Relaxed structures: Fm-3m PbS(110) on P4mm BaTiO3(100)

2 cells of PbS(110) on 3 of BaTiO3(100), with [1-10] along [001]; the film is strained by +0.3% and −3.9% in the plane and +2.7% along its normal. The learned potential PET-MAD placed the film on the substrate, for up to three pairs of terminations. DFT then relaxed up to 6 Å on each side of the interface, with the rest of the substrate held and the rest of the film rigid, and the same atoms of each slab alone.

The interface (15 Ba, 45 O, 22 Pb, 22 S and 15 Ti atoms), relaxed in r2SCAN+rVV10:
119
Lattice="0 4.0379 0 -11.9285 0 0 0 0 56" pbc="T T F"
O -9.947 1.968 7.041
O -5.971 1.968 7.041
O -1.995 1.968 7.041
Ba -11.919 0.02 7.086
Ba -7.943 0.02 7.086
Ba -3.966 0.02 7.086
Ti -9.925 2.074 8.934
Ti -5.949 2.074 8.934
Ti -1.972 2.074 8.934
O -9.943 3.969 8.944
O -5.966 3.969 8.944
O -1.99 3.969 8.944
O -7.961 1.98 8.951
O -3.985 1.98 8.951
O -0.009 1.98 8.951
Ba -11.925 0.014 10.991
Ba -7.949 0.014 10.991
Ba -3.973 0.014 10.991
O -9.943 1.972 10.981
O -5.966 1.972 10.981
O -1.99 1.972 10.981
O -7.952 1.974 12.951
O -3.976 1.974 12.951
O 0 1.974 12.951
Ti -9.94 2.087 12.951
Ti -5.964 2.087 12.951
Ti -1.988 2.087 12.951
O -9.94 3.953 12.951
O -5.964 3.953 12.951
O -1.988 3.953 12.951
Ba -7.952 0.013 14.939
Ba -3.976 0.013 14.939
Ba 0 0.013 14.939
O -9.94 1.974 14.939
O -5.964 1.974 14.939
O -1.988 1.974 14.939
O -7.952 1.974 16.928
O -3.976 1.974 16.928
O 0 1.974 16.928
Ti -9.94 2.087 16.928
Ti -5.964 2.087 16.928
Ti -1.988 2.087 16.928
O -9.94 3.953 16.928
O -5.964 3.953 16.928
O -1.988 3.953 16.928
Ba -7.952 0.013 18.916
Ba -3.976 0.013 18.916
Ba 0 0.013 18.916
O -9.94 1.974 18.916
O -5.964 1.974 18.916
O -1.988 1.974 18.916
Ti -2.049 2.106 20.85
O -11.889 1.97 20.904
O -7.916 1.962 20.919
O -3.937 1.971 20.894
Ti -9.982 2.094 20.927
Ti -6.034 2.096 20.92
O -9.918 3.938 20.916
O -5.959 3.939 20.912
O -1.976 3.949 20.883
O -1.976 1.976 22.842
Ba -11.923 0.017 22.89
Ba -4.019 0.02 22.918
O -9.91 1.955 22.916
O -5.947 1.961 22.915
Ba -7.972 0.006 22.993
Ti -2.034 2.132 24.682
O -3.889 1.942 24.838
O -0.017 1.965 24.788
O -1.965 3.92 24.846
Ti -10.158 2.087 24.917
Ti -5.931 2.107 24.892
O -9.905 3.909 24.911
O -5.926 3.895 24.887
O -7.819 1.911 25.067
Pb -8.105 4.036 26.833
S -10.152 1.895 27.393
S -5.565 1.865 27.536
Pb -2.92 1.801 27.571
Pb -11.024 3.896 29.344
S -2.52 3.849 29.4
Pb -5.532 3.863 29.701
S -8.335 3.893 29.82
S -11.32 1.873 31.647
Pb -8.385 1.865 31.779
S -5.275 1.863 31.805
Pb -2.335 1.859 31.808
Pb -11.295 3.884 33.914
S -8.313 3.884 33.914
Pb -5.331 3.884 33.914
S -2.349 3.884 33.914
S -11.295 1.865 36.072
Pb -8.313 1.865 36.072
S -5.331 1.865 36.072
Pb -2.349 1.865 36.072
Pb -11.295 3.884 38.229
S -8.313 3.884 38.229
Pb -5.331 3.884 38.229
S -2.349 3.884 38.229
S -11.295 1.865 40.387
Pb -8.313 1.865 40.387
S -5.331 1.865 40.387
Pb -2.349 1.865 40.387
Pb -11.295 3.884 42.545
S -8.313 3.884 42.545
Pb -5.331 3.884 42.545
S -2.349 3.884 42.545
S -11.173 1.866 44.592
Pb -8.389 1.865 44.613
S -5.208 1.866 44.592
Pb -2.425 1.865 44.613
Pb -11.351 3.885 46.986
Pb -5.387 3.885 46.986
S -8.412 3.888 47.064
S -2.447 3.888 47.064
S -11.49 1.867 48.88
S -5.526 1.867 48.88
Pb -8.209 1.868 48.956
Pb -2.245 1.868 48.956

The strained slab of Fm-3m PbS(110) alone (22 Pb and 22 S atoms), relaxed in r2SCAN+rVV10:
44
Lattice="0 4.0379 0 -11.9285 0 0 0 0 34.56" pbc="T T F"
S -11.319 1.856 6.625
Pb -8.034 1.855 6.583
S -5.356 1.856 6.63
Pb -2.068 1.855 6.582
Pb -11.174 3.875 8.524
S -8.217 3.874 8.468
Pb -5.209 3.875 8.528
S -2.252 3.874 8.468
S -11.434 1.855 10.91
Pb -8.206 1.855 10.898
S -5.469 1.855 10.91
Pb -2.241 1.855 10.897
Pb -11.289 3.873 12.966
S -8.307 3.873 12.966
Pb -5.325 3.873 12.966
S -2.343 3.873 12.966
S -11.289 1.855 15.124
Pb -8.307 1.855 15.124
S -5.325 1.855 15.124
Pb -2.343 1.855 15.124
Pb -11.289 3.873 17.281
S -8.307 3.873 17.281
Pb -5.325 3.873 17.281
S -2.343 3.873 17.281
S -11.289 1.855 19.439
Pb -8.307 1.855 19.439
S -5.325 1.855 19.439
Pb -2.343 1.855 19.439
Pb -11.289 3.873 21.597
S -8.307 3.873 21.597
Pb -5.325 3.873 21.597
S -2.343 3.873 21.597
S -11.167 1.855 23.644
S -5.203 1.855 23.644
Pb -8.383 1.854 23.665
Pb -2.419 1.854 23.665
Pb -11.345 3.875 26.039
Pb -5.381 3.875 26.039
S -8.406 3.877 26.116
S -2.442 3.877 26.116
S -11.485 1.857 27.932
S -5.521 1.857 27.932
Pb -8.203 1.857 28.008
Pb -2.239 1.857 28.008

The interface (15 Ba, 45 O, 22 Pb, 22 S and 15 Ti atoms), relaxed in r2SCAN+rVV10:
119
Lattice="0 4.0379 0 -11.9285 0 0 0 0 56" pbc="T T F"
O -11.832 1.929 6.906
O -7.856 1.929 6.906
O -3.88 1.929 6.906
O -9.893 3.887 6.928
O -5.917 3.887 6.928
O -1.941 3.887 6.928
Ti -10.016 2.096 7.038
Ti -6.04 2.096 7.038
Ti -2.064 2.096 7.038
Ba -7.971 0.009 8.839
Ba -3.995 0.009 8.839
Ba -0.019 0.009 8.839
O -9.918 1.966 8.918
O -5.942 1.966 8.918
O -1.965 1.966 8.918
O -11.88 1.962 10.906
O -7.904 1.962 10.906
O -3.928 1.962 10.906
Ti -10.009 2.101 10.924
Ti -6.033 2.101 10.924
Ti -2.057 2.101 10.924
O -9.921 3.935 10.908
O -5.945 3.935 10.908
O -1.969 3.935 10.908
Ba -7.952 0.013 12.892
Ba -3.976 0.013 12.892
Ba 0 0.013 12.892
O -9.94 1.974 12.892
O -5.964 1.974 12.892
O -1.988 1.974 12.892
O -7.952 1.974 14.88
O -3.976 1.974 14.88
O 0 1.974 14.88
Ti -9.94 2.087 14.88
Ti -5.964 2.087 14.88
Ti -1.988 2.087 14.88
O -9.94 3.953 14.88
O -5.964 3.953 14.88
O -1.988 3.953 14.88
Ba -7.952 0.013 16.868
Ba -3.976 0.013 16.868
Ba 0 0.013 16.868
O -9.94 1.974 16.868
O -5.964 1.974 16.868
O -1.988 1.974 16.868
O -7.952 1.974 18.856
O -3.976 1.974 18.856
O 0 1.974 18.856
Ti -9.94 2.087 18.856
Ti -5.964 2.087 18.856
Ti -1.988 2.087 18.856
O -9.94 3.953 18.856
O -5.964 3.953 18.856
O -1.988 3.953 18.856
Ba -7.958 0.012 20.835
Ba -3.97 0.008 20.796
O -5.989 1.965 20.79
O -1.939 1.971 20.813
Ba -0.013 0.013 20.855
O -9.946 1.985 20.922
O -3.953 1.984 22.737
Ti -5.991 2.062 22.818
O -5.97 3.974 22.786
O -1.97 3.969 22.843
O -7.961 1.973 22.888
Ti -9.958 2.095 22.899
Ti -2.029 2.066 22.871
O -11.88 1.97 22.954
O -9.931 3.948 22.991
O -5.853 1.968 24.644
Ba -4.03 0.002 24.654
O -2.101 1.965 24.727
Ba -7.828 0.014 24.815
Ba -0.1 0.016 24.869
O -9.879 1.964 25.04
Pb -9.724 2.053 27.443
S -6.963 2.066 27.585
Pb -3.487 2.049 27.748
S -0.825 2.065 27.738
Pb -6.833 0.043 29.523
S -3.733 0.036 29.577
S -9.732 0.057 29.648
Pb -0.659 0.043 29.754
Pb -9.673 2.066 31.866
S -6.864 2.068 31.918
Pb -3.782 2.066 31.979
S -0.95 2.067 31.954
S -9.775 0.049 34.022
Pb -6.793 0.049 34.022
S -3.811 0.049 34.022
Pb -0.829 0.049 34.022
Pb -9.775 2.068 36.179
S -6.793 2.068 36.179
Pb -3.811 2.068 36.179
S -0.829 2.068 36.179
S -9.775 0.049 38.337
Pb -6.793 0.049 38.337
S -3.811 0.049 38.337
Pb -0.829 0.049 38.337
Pb -9.775 2.068 40.495
S -6.793 2.068 40.495
Pb -3.811 2.068 40.495
S -0.829 2.068 40.495
S -9.775 0.049 42.652
Pb -6.793 0.049 42.652
S -3.811 0.049 42.652
Pb -0.829 0.049 42.652
Pb -9.851 2.068 44.721
S -6.67 2.068 44.7
Pb -3.887 2.068 44.721
S -0.706 2.068 44.7
Pb -6.849 0.05 47.094
Pb -0.885 0.05 47.094
S -9.874 0.052 47.172
S -3.909 0.052 47.172
S -6.988 2.07 48.988
S -1.024 2.07 48.988
Pb -9.671 2.071 49.064
Pb -3.707 2.071 49.064
